Relaxed structures from a DFT study of the Si vacancy at the C core of the basal 90° Shockley partial in SiC (P63mc)

They can include metastable forms and reference structures, such as a clean host or a free molecule. Learned potentials proposed many of the starting structures, and made any amorphous part.

The defect in the dipole's cell (C448Si447, charge +1, net moment 1 μB), relaxed in r2SCAN:
895
Lattice="19.5527 -20.1928 -1.5565 17.7566 20.1928 1.5522 0 0 12.3107" pbc="T T T"
C 5.531 -2.892 -0.056
Si 8.973 -2.343 -0.142
C 17.58 -17.965 -0.028
Si 19.369 -17.341 -0.027
C 19.452 -15.448 -0.023
Si 15.936 -14.798 -0.019
Si 21.238 -14.82 -0.024
C 15.968 -12.907 -0.017
C 21.28 -12.918 -0.021
Si 14.204 -12.28 -0.015
Si 19.509 -12.286 -0.018
Si 24.848 -12.306 -0.025
C 14.203 -10.406 -0.014
C 19.518 -10.394 -0.015
C 24.863 -10.396 -0.018
Si 12.43 -9.801 -0.011
Si 17.74 -9.766 -0.013
Si 23.081 -9.753 -0.016
Si 28.43 -9.762 -0.017
C 12.415 -7.927 -0.01
C 17.718 -7.873 -0.01
C 23.073 -7.842 -0.012
C 28.442 -7.833 -0.011
Si 8.886 -7.364 -0.029
Si 14.174 -7.288 -0.008
Si 19.487 -7.24 -0.01
Si 24.856 -7.196 -0.011
Si 30.235 -7.207 -0.02
C 8.898 -5.51 -0.047
C 14.131 -5.409 0
C 19.431 -5.349 -0.007
C 24.827 -5.284 -0.005
C 30.264 -5.289 -0.026
Si 10.646 -4.882 -0.005
Si 5.421 -4.791 -0.034
Si 15.876 -4.75 -0.001
Si 21.197 -4.705 -0.009
Si 32.086 -4.69 -0.018
Si 26.618 -4.618 0.028
C 10.641 -3.036 0.012
C 15.768 -2.859 0.008
C 21.075 -2.809 -0.011
C 32.17 -2.784 -0.025
Si 13.989 -2.255 0.018
Si 3.818 -2.223 -0.02
Si 19.255 -2.197 -0.004
Si 24.635 -2.115 0.01
Si 30.378 -2.109 -0.035
C 13.755 -0.373 0.034
C 4.117 -0.335 0.019
C 19.034 -0.312 -0.002
C 36.031 -0.302 -0.026
C 26.561 -2.683 0.088
Si 11.962 0.222 0.078
Si 5.998 0.269 0.076
Si 27.164 0.536 0.368
Si 9.404 0.229 1.244
C 8.072 -3.026 1.373
Si 25.07 0.534 1.402
C 8.958 2.102 1.438
C 20.23 -17.978 1.514
Si 22.031 -17.356 1.513
C 22.114 -15.461 1.515
C 16.805 -15.434 1.518
Si 18.582 -14.809 1.517
Si 23.911 -14.839 1.51
C 13.322 -12.885 1.524
C 18.621 -12.912 1.52
C 23.949 -12.932 1.515
Si 16.854 -12.283 1.521
Si 22.174 -12.291 1.519
C 11.546 -10.415 1.526
C 16.858 -10.399 1.524
C 22.188 -10.391 1.523
C 27.536 -10.41 1.521
Si 9.771 -9.813 1.524
Si 15.084 -9.781 1.526
Si 20.405 -9.76 1.525
Si 25.758 -9.752 1.522
C 9.766 -7.946 1.514
C 15.062 -7.896 1.528
C 20.388 -7.86 1.528
C 25.76 -7.831 1.527
Si 11.531 -7.33 1.529
Si 16.824 -7.258 1.53
Si 22.165 -7.223 1.528
Si 27.548 -7.188 1.532
C 11.509 -5.464 1.534
C 6.26 -5.446 1.505
C 16.77 -5.372 1.536
C 22.114 -5.329 1.531
C 27.557 -5.268 1.544
Si 8.03 -4.875 1.466
Si 13.245 -4.79 1.537
Si 18.524 -4.725 1.534
Si 23.889 -4.674 1.532
Si 29.386 -4.656 1.528
C 2.911 -2.861 1.512
C 18.403 -2.832 1.537
C 23.768 -2.78 1.534
C 29.457 -2.759 1.527
Si 6.378 -2.343 1.512
Si 11.398 -2.309 1.548
Si 16.603 -2.217 1.547
Si 21.929 -2.173 1.533
Si 33.126 -2.174 1.516
C 1.367 -0.313 1.519
C 21.676 -0.291 1.531
C 33.37 -0.281 1.488
Si 3.174 0.311 1.523
Si 19.873 0.329 1.543
Si 35.172 0.336 1.506
Si 29.927 0.393 1.517
C 3.351 2.2 1.528
C 19.709 2.221 1.544
C 24.902 2.387 1.549
Si 5.168 2.809 1.527
Si 10.743 2.763 1.531
Si 21.456 2.865 1.54
Si 31.856 2.891 1.536
C 5.241 4.705 1.526
C 10.679 4.658 1.539
C 16.055 4.71 1.545
C 21.385 4.751 1.543
C 31.918 4.778 1.536
Si 7.047 5.309 1.509
Si 12.46 5.314 1.544
Si 17.827 5.355 1.542
Si 23.137 5.404 1.549
Si 28.42 5.455 1.544
C 7.073 7.228 1.526
C 12.437 7.223 1.542
C 17.791 7.251 1.541
C 23.112 7.285 1.544
C 28.42 7.321 1.54
Si 10.649 7.851 1.538
Si 16.006 7.869 1.541
Si 21.335 7.889 1.541
Si 26.646 7.913 1.546
C 10.654 9.769 1.54
C 16.004 9.764 1.54
C 21.327 9.77 1.537
C 26.64 9.777 1.537
Si 14.226 10.4 1.54
Si 19.556 10.4 1.539
Si 24.864 10.383 1.537
C 14.254 12.308 1.541
C 19.577 12.294 1.537
C 24.866 12.256 1.53
Si 16.043 12.931 1.539
Si 21.351 12.908 1.535
C 16.106 14.826 1.539
C 21.404 14.796 1.529
Si 17.902 15.455 1.535
C 18.025 17.352 1.533
Si 16.271 17.996 1.535
C 13.163 -2.9 1.552
Si 27.661 -2.093 1.603
C 11.141 -0.427 1.607
C 16.368 -0.333 1.563
Si 14.549 0.283 1.59
C 14.366 2.174 1.56
C 30.08 2.287 1.552
Si 16.139 2.82 1.551
Si 26.655 2.99 1.599
C 26.658 4.846 1.57
C 6.759 -0.51 1.72
C 28.155 -0.24 1.732
C 8.264 -0.527 2.465
Si 8.807 -2.353 2.914
Si 8.881 -7.344 3.045
C 8.88 -5.481 3.023
Si 24.676 -2.118 3.042
C 24.398 -0.236 2.999
C 30.824 -0.25 3.007
Si 22.54 0.361 3.049
Si 32.57 0.359 3.042
C 6.056 2.143 3.045
Si 7.925 2.735 2.981
C 7.944 4.648 3.031
C 17.577 -17.965 3.054
Si 19.366 -17.341 3.055
C 19.451 -15.448 3.056
Si 15.947 -14.784 3.059
Si 21.237 -14.819 3.055
C 15.974 -12.899 3.061
C 21.28 -12.918 3.058
Si 14.206 -12.281 3.064
Si 19.508 -12.287 3.06
Si 24.85 -12.308 3.055
C 14.204 -10.407 3.065
C 19.518 -10.395 3.063
C 24.864 -10.397 3.061
Si 12.431 -9.801 3.063
Si 17.74 -9.768 3.065
Si 23.082 -9.754 3.062
Si 28.43 -9.762 3.064
C 12.417 -7.93 3.06
C 17.717 -7.874 3.068
C 23.074 -7.843 3.066
C 28.441 -7.833 3.072
Si 14.174 -7.289 3.065
Si 19.487 -7.241 3.068
Si 24.857 -7.198 3.066
Si 30.235 -7.207 3.073
C 14.131 -5.41 3.069
C 19.43 -5.351 3.072
C 24.829 -5.288 3.067
C 30.266 -5.29 3.079
Si 5.409 -4.811 3.053
Si 10.619 -4.836 3.055
Si 15.873 -4.748 3.074
Si 21.195 -4.706 3.07
Si 32.093 -4.698 3.068
Si 26.621 -4.62 3.073
C 5.5 -2.932 3.053
C 10.57 -2.942 3.066
C 15.762 -2.854 3.084
C 21.07 -2.814 3.072
C 32.191 -2.802 3.07
C 26.568 -2.687 3.075
Si 3.789 -2.238 3.057
Si 13.975 -2.249 3.094
Si 19.252 -2.198 3.078
Si 30.417 -2.113 3.063
C 3.97 -0.341 3.072
C 19.022 -0.315 3.078
C 36.012 -0.301 3.057
Si 0.512 0.324 3.066
Si 5.752 0.255 3.094
Si 17.219 0.311 3.095
C 11.646 2.117 3.102
C 17.051 2.203 3.089
C 22.342 2.248 3.081
C 32.711 2.253 3.068
C 27.522 2.376 3.145
Si 13.438 2.781 3.1
Si 18.81 2.843 3.082
Si 24.061 2.929 3.099
Si 34.485 2.869 3.065
Si 29.273 2.996 3.087
C 13.365 4.678 3.086
C 18.728 4.73 3.081
C 24.021 4.802 3.098
C 29.295 4.849 3.078
Si 9.75 5.281 3.071
Si 15.146 5.334 3.085
Si 20.489 5.374 3.081
Si 25.775 5.443 3.104
Si 31.066 5.432 3.076
C 9.752 7.206 3.077
C 15.115 7.237 3.081
C 20.456 7.264 3.08
C 25.763 7.312 3.088
Si 7.973 7.864 3.07
Si 13.327 7.859 3.082
Si 18.676 7.879 3.079
Si 23.988 7.904 3.083
Si 29.306 7.912 3.08
C 13.329 9.765 3.081
C 18.67 9.768 3.077
C 23.98 9.773 3.076
Si 11.55 10.417 3.08
Si 16.896 10.4 3.079
Si 22.208 10.393 3.076
C 11.569 12.341 3.082
C 16.922 12.299 3.078
C 22.218 12.277 3.073
Si 18.702 12.922 3.076
Si 23.988 12.873 3.068
Si 13.368 12.95 3.079
C 18.764 14.813 3.074
C 13.418 14.851 3.078
Si 20.547 15.436 3.069
Si 15.23 15.468 3.077
C 15.342 17.367 3.074
Si 18.927 17.985 3.071
C 13.675 -0.37 3.151
Si 11.805 0.221 3.199
Si 27.873 0.562 3.439
Si 8.299 0.22 4.255
Si 8.015 -4.869 4.55
C 8.048 -3.01 4.499
Si 29.971 0.537 4.466
C 8.771 2.08 4.511
C 20.233 -17.977 4.593
Si 22.034 -17.354 4.593
C 22.117 -15.461 4.593
C 16.802 -15.436 4.597
Si 18.581 -14.809 4.597
Si 23.914 -14.842 4.588
C 13.318 -12.892 4.602
C 18.62 -12.913 4.599
C 23.95 -12.935 4.593
Si 16.854 -12.283 4.601
Si 22.175 -12.292 4.597
C 11.546 -10.413 4.601
C 16.857 -10.399 4.604
C 22.188 -10.392 4.601
C 27.535 -10.415 4.6
Si 9.77 -9.812 4.597
Si 15.083 -9.779 4.603
Si 20.407 -9.759 4.602
Si 25.758 -9.754 4.601
C 9.764 -7.943 4.585
C 15.061 -7.894 4.605
C 20.39 -7.858 4.606
C 25.76 -7.83 4.606
Si 11.53 -7.332 4.589
Si 16.823 -7.257 4.607
Si 22.168 -7.221 4.606
Si 27.544 -7.179 4.611
C 6.257 -5.456 4.59
C 11.509 -5.466 4.583
C 16.767 -5.371 4.612
C 22.121 -5.324 4.608
C 27.535 -5.244 4.622
Si 13.249 -4.802 4.606
Si 18.521 -4.725 4.612
Si 23.9 -4.668 4.605
Si 29.341 -4.605 4.605
C 2.909 -2.858 4.606
C 13.174 -2.921 4.619
C 18.398 -2.832 4.617
C 23.802 -2.765 4.598
C 29.34 -2.631 4.599
Si 11.414 -2.365 4.627
Si 6.372 -2.283 4.583
Si 16.597 -2.217 4.625
Si 21.94 -2.171 4.603
Si 33.137 -2.175 4.6
C 6.562 -0.391 4.624
C 1.361 -0.313 4.616
C 16.367 -0.332 4.638
C 21.678 -0.291 4.581
C 33.371 -0.283 4.597
Si 3.166 0.308 4.628
Si 19.874 0.328 4.605
Si 35.171 0.336 4.605
Si 25.11 0.387 4.597
C 3.356 2.197 4.609
C 14.371 2.175 4.638
C 19.706 2.221 4.619
C 24.949 2.286 4.63
C 30.138 2.389 4.615
Si 10.658 2.681 4.61
Si 5.179 2.803 4.598
Si 16.141 2.821 4.629
Si 21.45 2.866 4.617
Si 31.89 2.934 4.61
C 10.641 4.613 4.616
C 5.245 4.7 4.602
C 16.056 4.71 4.623
C 21.382 4.752 4.62
C 26.655 4.833 4.646
C 31.937 4.806 4.612
Si 7.052 5.299 4.59
Si 12.439 5.291 4.621
Si 17.827 5.355 4.621
Si 23.131 5.417 4.625
Si 28.42 5.444 4.627
C 7.075 7.222 4.607
C 12.428 7.21 4.619
C 17.791 7.251 4.619
C 23.108 7.293 4.622
C 28.42 7.313 4.62
Si 10.646 7.852 4.617
Si 16.006 7.869 4.62
Si 21.332 7.892 4.619
Si 26.646 7.912 4.624
C 10.654 9.769 4.618
C 16.004 9.764 4.619
C 21.324 9.771 4.616
C 26.64 9.775 4.615
Si 14.227 10.402 4.619
Si 19.553 10.399 4.617
Si 24.865 10.385 4.614
C 14.253 12.31 4.619
C 19.572 12.29 4.615
C 24.865 12.26 4.607
Si 16.043 12.931 4.617
Si 21.345 12.902 4.612
C 16.104 14.827 4.616
C 21.393 14.785 4.609
Si 17.9 15.455 4.614
C 18.021 17.353 4.614
Si 16.265 17.996 4.615
Si 27.377 -2.064 4.67
Si 14.547 0.284 4.664
Si 26.662 2.971 4.672
C 10.977 -0.539 4.838
C 26.887 -0.232 4.794
C 9.43 -0.571 5.457
Si 8.99 -2.388 5.943
C 17.581 -17.965 6.131
Si 19.37 -17.34 6.133
C 19.453 -15.447 6.134
Si 15.936 -14.797 6.136
Si 21.239 -14.82 6.133
C 15.967 -12.907 6.138
C 21.281 -12.919 6.136
Si 14.203 -12.28 6.139
Si 19.509 -12.287 6.137
Si 24.852 -12.313 6.135
C 14.203 -10.405 6.141
C 19.518 -10.395 6.14
C 24.865 -10.401 6.139
Si 12.429 -9.8 6.138
Si 17.74 -9.766 6.142
Si 23.082 -9.755 6.14
Si 28.43 -9.764 6.139
C 12.413 -7.926 6.133
C 17.717 -7.873 6.145
C 23.074 -7.844 6.144
C 28.442 -7.834 6.144
Si 8.881 -7.356 6.119
Si 14.172 -7.289 6.144
Si 19.487 -7.24 6.146
Si 24.857 -7.197 6.145
Si 30.235 -7.207 6.136
C 8.891 -5.495 6.093
C 14.127 -5.409 6.149
C 19.43 -5.349 6.149
C 30.264 -5.29 6.13
Si 10.652 -4.9 6.132
Si 5.42 -4.789 6.125
Si 21.196 -4.705 6.147
Si 32.086 -4.69 6.137
C 10.652 -3.07 6.143
C 5.529 -2.899 6.135
C 21.075 -2.809 6.145
C 32.171 -2.784 6.131
Si 3.809 -2.224 6.147
Si 30.379 -2.109 6.12
C 24.223 -0.26 6.102
C 36.027 -0.302 6.14
C 30.647 -0.217 6.073
Si 22.478 0.352 6.129
Si 32.502 0.369 6.116
C 6.062 2.161 6.144
C 32.699 2.255 6.147
Si 7.907 2.722 6.091
Si 34.481 2.866 6.147
C 7.947 4.636 6.132
Si 23.987 12.869 6.146
C 24.827 -5.285 6.15
Si 15.871 -4.749 6.152
Si 26.618 -4.618 6.183
C 15.755 -2.857 6.162
C 26.561 -2.683 6.243
Si 13.969 -2.255 6.168
Si 19.254 -2.196 6.153
Si 24.636 -2.115 6.166
C 13.698 -0.372 6.212
C 4.039 -0.332 6.177
C 19.034 -0.312 6.156
Si 0.516 0.325 6.155
Si 5.877 0.277 6.181
Si 17.216 0.31 6.174
C 11.643 2.103 6.165
C 17.049 2.202 6.169
C 22.335 2.247 6.151
C 27.508 2.353 6.224
Si 13.433 2.781 6.167
Si 18.81 2.84 6.162
Si 24.056 2.934 6.153
Si 29.264 2.944 6.17
C 13.36 4.675 6.161
C 18.728 4.729 6.16
C 24.019 4.804 6.157
C 29.288 4.818 6.164
Si 9.747 5.274 6.151
Si 15.143 5.332 6.16
Si 20.49 5.373 6.16
Si 25.775 5.441 6.178
Si 31.059 5.422 6.153
C 9.752 7.201 6.155
C 15.113 7.234 6.158
C 20.456 7.264 6.159
C 25.763 7.31 6.165
Si 7.974 7.857 6.151
Si 13.324 7.853 6.158
Si 18.675 7.879 6.159
Si 23.988 7.904 6.16
Si 29.306 7.915 6.156
C 13.329 9.76 6.158
C 18.67 9.767 6.157
C 23.98 9.774 6.154
Si 11.552 10.411 6.158
Si 16.895 10.399 6.158
Si 22.207 10.393 6.154
C 11.575 12.329 6.16
C 16.921 12.299 6.157
C 22.217 12.275 6.151
Si 13.371 12.947 6.16
Si 18.702 12.922 6.154
C 13.424 14.847 6.161
C 18.763 14.814 6.154
Si 20.547 15.437 6.151
Si 15.233 15.467 6.157
C 15.348 17.366 6.158
Si 18.925 17.985 6.159
Si 11.866 0.213 6.269
Si 27.164 0.536 6.523
Si 9.033 0.152 7.267
Si 8.04 -4.887 7.609
C 8.136 -2.967 7.554
Si 6.447 -2.253 7.643
C 33.369 -0.281 7.647
Si 25.07 0.535 7.558
C 8.891 2.036 7.601
C 20.235 -17.975 7.673
Si 22.039 -17.355 7.673
C 22.117 -15.462 7.673
C 16.804 -15.433 7.673
Si 18.581 -14.807 7.672
Si 23.915 -14.847 7.67
C 13.322 -12.884 7.679
C 18.62 -12.911 7.675
C 23.95 -12.938 7.673
Si 16.853 -12.283 7.676
Si 22.175 -12.292 7.675
C 11.546 -10.412 7.68
C 16.857 -10.399 7.679
C 22.189 -10.393 7.678
C 27.538 -10.414 7.677
Si 9.77 -9.813 7.677
Si 15.083 -9.78 7.681
Si 20.406 -9.76 7.68
Si 25.759 -9.755 7.678
C 9.764 -7.942 7.665
C 15.06 -7.895 7.682
C 20.388 -7.861 7.684
C 25.761 -7.833 7.682
Si 11.536 -7.348 7.676
Si 16.822 -7.258 7.685
Si 22.165 -7.224 7.683
Si 27.549 -7.188 7.687
C 11.518 -5.487 7.677
C 6.274 -5.431 7.664
C 16.766 -5.371 7.69
C 22.114 -5.329 7.686
C 27.557 -5.268 7.699
Si 13.246 -4.794 7.686
Si 18.521 -4.725 7.688
Si 23.889 -4.675 7.687
Si 29.386 -4.656 7.683
C 2.922 -2.854 7.685
C 13.148 -2.9 7.702
C 18.397 -2.832 7.692
C 23.768 -2.78 7.689
C 29.457 -2.759 7.683
Si 11.373 -2.331 7.68
Si 16.594 -2.216 7.702
Si 21.929 -2.173 7.688
Si 33.125 -2.174 7.674
C 6.888 -0.404 7.651
C 1.381 -0.311 7.698
C 16.355 -0.333 7.719
C 21.678 -0.291 7.686
Si 3.197 0.313 7.706
Si 14.523 0.28 7.748
Si 19.877 0.329 7.697
Si 35.171 0.337 7.669
Si 29.926 0.393 7.672
C 3.356 2.201 7.689
C 14.355 2.17 7.714
C 19.711 2.221 7.699
C 30.08 2.287 7.707
C 24.902 2.387 7.705
Si 10.7 2.715 7.689
Si 5.172 2.809 7.677
Si 16.132 2.817 7.706
Si 21.457 2.866 7.695
Si 31.856 2.892 7.691
C 10.658 4.627 7.693
C 5.244 4.701 7.684
C 16.05 4.707 7.701
C 21.385 4.751 7.699
C 26.658 4.847 7.726
C 31.917 4.778 7.692
Si 7.055 5.287 7.68
Si 12.445 5.296 7.699
Si 17.824 5.354 7.699
Si 23.138 5.404 7.704
Si 28.42 5.455 7.699
C 7.077 7.214 7.69
C 12.43 7.211 7.697
C 17.789 7.25 7.697
C 23.112 7.286 7.7
C 28.42 7.321 7.695
Si 10.646 7.845 7.697
Si 16.003 7.866 7.698
Si 21.335 7.89 7.697
Si 26.645 7.913 7.7
C 10.654 9.765 7.697
C 16.004 9.763 7.697
C 21.327 9.771 7.695
C 26.64 9.778 7.692
Si 14.226 10.398 7.698
Si 19.556 10.4 7.694
Si 24.864 10.384 7.692
C 14.254 12.307 7.698
C 19.577 12.294 7.693
C 24.865 12.258 7.686
Si 16.043 12.93 7.696
Si 21.351 12.908 7.689
C 16.105 14.826 7.697
C 21.404 14.795 7.689
Si 17.902 15.455 7.695
C 18.024 17.352 7.7
Si 16.269 17.996 7.698
Si 27.661 -2.093 7.758
C 10.918 -0.479 7.792
Si 26.656 2.99 7.754
C 28.155 -0.239 7.887
Si 8.931 -2.758 9.147
C 17.576 -17.963 9.209
Si 19.366 -17.338 9.209
C 19.449 -15.446 9.211
Si 15.946 -14.784 9.214
Si 21.236 -14.818 9.21
C 15.974 -12.898 9.217
C 21.278 -12.918 9.213
Si 14.206 -12.282 9.219
Si 19.507 -12.286 9.215
Si 24.852 -12.311 9.21
C 14.205 -10.407 9.22
C 19.517 -10.394 9.219
C 24.865 -10.4 9.216
Si 12.431 -9.803 9.219
Si 17.739 -9.767 9.22
Si 23.083 -9.755 9.218
Si 28.431 -9.763 9.218
C 12.417 -7.933 9.218
C 17.716 -7.874 9.223
C 23.074 -7.844 9.221
C 28.442 -7.833 9.227
Si 8.885 -7.353 9.201
Si 14.173 -7.289 9.221
Si 19.486 -7.241 9.223
Si 24.857 -7.198 9.221
Si 30.235 -7.207 9.227
C 8.895 -5.468 9.185
C 14.128 -5.408 9.226
C 19.429 -5.351 9.226
C 24.829 -5.288 9.222
C 30.265 -5.29 9.235
Si 10.678 -4.911 9.221
Si 5.438 -4.774 9.207
Si 15.87 -4.747 9.229
Si 21.194 -4.707 9.225
Si 32.092 -4.697 9.223
Si 26.621 -4.62 9.228
C 10.669 -3.024 9.244
C 5.573 -2.866 9.2
C 15.751 -2.854 9.238
C 21.069 -2.814 9.226
C 32.189 -2.802 9.225
C 26.569 -2.687 9.23
Si 3.838 -2.218 9.212
Si 13.959 -2.249 9.247
Si 19.251 -2.198 9.231
Si 24.676 -2.118 9.198
Si 30.416 -2.112 9.219
C 4.121 -0.331 9.227
C 19.024 -0.315 9.229
C 36.018 -0.3 9.218
C 24.399 -0.236 9.155
C 30.822 -0.249 9.163
Si 0.523 0.327 9.231
Si 5.992 0.28 9.206
Si 17.221 0.31 9.243
Si 22.542 0.361 9.204
Si 32.567 0.36 9.198
C 11.62 2.091 9.249
C 6.073 2.154 9.196
C 17.052 2.202 9.241
C 22.343 2.248 9.236
C 32.71 2.254 9.223
Si 7.918 2.65 9.171
Si 18.81 2.843 9.236
Si 34.484 2.871 9.221
Si 29.272 2.996 9.243
C 7.958 4.592 9.211
C 13.354 4.664 9.24
C 18.728 4.73 9.236
C 29.295 4.85 9.233
Si 9.746 5.255 9.232
Si 15.139 5.327 9.24
Si 20.489 5.374 9.236
Si 31.066 5.433 9.231
C 9.752 7.19 9.235
C 15.11 7.232 9.237
C 20.455 7.265 9.235
C 25.763 7.312 9.244
Si 13.321 7.85 9.238
Si 7.976 7.856 9.228
Si 18.676 7.88 9.235
Si 23.988 7.905 9.238
Si 29.306 7.914 9.234
C 13.327 9.759 9.237
C 18.671 9.769 9.234
C 23.981 9.775 9.232
Si 11.55 10.414 9.235
Si 16.896 10.4 9.234
Si 22.21 10.397 9.232
C 11.569 12.34 9.237
C 16.924 12.3 9.234
C 22.224 12.284 9.229
Si 13.368 12.95 9.235
Si 18.705 12.925 9.232
Si 23.994 12.877 9.223
C 18.769 14.816 9.233
C 13.418 14.851 9.234
Si 20.554 15.443 9.229
Si 15.229 15.468 9.234
C 15.34 17.367 9.233
Si 18.935 17.987 9.239
C 13.627 -0.375 9.292
Si 11.706 0.197 9.349
C 27.521 2.376 9.3
Si 13.422 2.766 9.252
Si 24.061 2.93 9.254
C 24.022 4.802 9.254
Si 25.775 5.444 9.259
Si 27.872 0.563 9.594
Si 29.97 0.538 10.621
C 20.234 -17.976 10.742
Si 22.036 -17.354 10.743
C 22.116 -15.461 10.745
Si 23.913 -14.844 10.742
C 23.949 -12.935 10.747
C 9.767 -7.946 10.741
C 6.266 -5.448 10.742
Si 8.027 -4.906 10.745
C 8.092 -3.021 10.696
C 2.928 -2.849 10.747
Si 6.453 -2.228 10.744
C 21.678 -0.292 10.735
C 8.721 1.867 10.72
Si 7.059 5.285 10.749
C 16.801 -15.435 10.752
Si 18.58 -14.808 10.752
C 13.319 -12.892 10.758
C 18.62 -12.912 10.754
Si 16.854 -12.283 10.757
Si 22.174 -12.291 10.751
C 11.547 -10.413 10.758
C 16.857 -10.398 10.759
C 22.188 -10.392 10.756
C 27.536 -10.413 10.753
Si 9.771 -9.815 10.753
Si 15.083 -9.779 10.759
Si 20.406 -9.759 10.757
Si 25.758 -9.753 10.755
C 15.06 -7.893 10.761
C 20.39 -7.858 10.761
C 25.76 -7.829 10.761
Si 11.537 -7.344 10.758
Si 16.822 -7.257 10.762
Si 22.168 -7.221 10.76
Si 27.544 -7.178 10.766
C 11.521 -5.48 10.766
C 16.766 -5.371 10.767
C 22.121 -5.323 10.763
C 27.534 -5.244 10.777
Si 13.256 -4.801 10.772
Si 18.521 -4.725 10.766
Si 23.9 -4.667 10.76
Si 29.34 -4.605 10.76
C 13.177 -2.915 10.788
C 18.398 -2.833 10.769
C 23.802 -2.765 10.752
C 29.339 -2.631 10.755
Si 11.421 -2.35 10.821
Si 16.598 -2.218 10.775
Si 21.94 -2.171 10.758
Si 33.136 -2.174 10.754
Si 27.377 -2.064 10.825
C 1.409 -0.31 10.763
C 6.893 -0.287 10.798
C 16.37 -0.333 10.778
C 33.369 -0.282 10.752
Si 3.247 0.309 10.772
Si 14.552 0.281 10.793
Si 19.875 0.328 10.758
Si 35.168 0.338 10.758
Si 25.11 0.387 10.753
C 3.376 2.196 10.766
C 14.373 2.172 10.783
C 19.706 2.221 10.773
C 24.949 2.286 10.786
C 30.137 2.389 10.771
Si 10.654 2.621 10.782
Si 5.199 2.788 10.764
Si 16.142 2.82 10.779
Si 21.45 2.866 10.772
Si 31.889 2.934 10.765
Si 26.662 2.971 10.828
C 10.626 4.575 10.777
C 5.252 4.688 10.762
C 16.056 4.709 10.776
C 21.382 4.752 10.775
C 26.655 4.833 10.801
C 31.937 4.807 10.767
Si 12.432 5.273 10.778
Si 17.827 5.355 10.775
Si 23.131 5.417 10.78
Si 28.42 5.444 10.782
C 7.077 7.213 10.761
C 12.423 7.199 10.775
C 17.791 7.251 10.774
C 23.108 7.293 10.777
C 28.421 7.315 10.775
Si 10.645 7.846 10.771
Si 16.005 7.868 10.774
Si 21.333 7.893 10.774
Si 26.646 7.911 10.779
C 10.654 9.766 10.773
C 16.004 9.764 10.773
C 21.326 9.773 10.77
C 26.64 9.776 10.77
Si 14.227 10.401 10.773
Si 19.557 10.403 10.772
Si 24.866 10.385 10.769
C 14.254 12.31 10.773
C 19.581 12.298 10.77
C 24.869 12.264 10.762
Si 16.044 12.932 10.772
Si 21.356 12.914 10.768
C 16.105 14.827 10.772
C 21.418 14.806 10.765
Si 17.902 15.457 10.77
C 18.023 17.355 10.772
Si 16.267 17.997 10.773
C 8.371 0.306 10.889
C 10.953 -0.518 11.001
C 26.887 -0.232 10.95
C 9.387 -0.46 11.681
C 30.646 -0.217 12.228
C 24.223 -0.26 12.257
Si 0.523 0.326 12.292
Si 17.216 0.31 12.322
Si 22.476 0.351 12.285
Si 32.501 0.37 12.27
C 11.677 2.108 12.318
C 6.089 2.154 12.33
C 17.05 2.202 12.321
C 22.334 2.247 12.307
C 32.698 2.255 12.302
Si 7.93 2.707 12.272
Si 13.452 2.788 12.318
Si 18.81 2.84 12.315
Si 24.056 2.934 12.308
Si 29.263 2.944 12.326
Si 34.48 2.867 12.301
C 7.952 4.63 12.285
C 13.368 4.679 12.317
C 18.728 4.729 12.314
C 24.019 4.804 12.312
C 29.288 4.818 12.319
Si 9.748 5.272 12.306
Si 15.148 5.335 12.314
Si 20.49 5.373 12.314
Si 25.775 5.441 12.333
Si 31.059 5.421 12.309
C 9.753 7.201 12.309
C 15.115 7.236 12.313
C 20.456 7.264 12.313
C 25.763 7.311 12.32
Si 7.974 7.86 12.302
Si 13.326 7.853 12.31
Si 18.676 7.88 12.312
Si 23.988 7.904 12.315
Si 29.307 7.915 12.312
C 13.33 9.76 12.31
C 18.671 9.769 12.31
C 23.981 9.775 12.309
Si 11.552 10.411 12.312
Si 16.896 10.4 12.311
Si 22.208 10.394 12.309
C 11.575 12.329 12.315
C 16.924 12.301 12.311
C 22.221 12.279 12.306
Si 13.371 12.947 12.314
Si 18.705 12.925 12.309
Si 23.99 12.869 12.303
C 13.424 14.847 12.315
C 18.77 14.817 12.306
Si 20.555 15.446 12.303
Si 15.232 15.467 12.312
C 15.346 17.365 12.312
Si 18.94 17.988 12.307
C 27.508 2.353 12.379
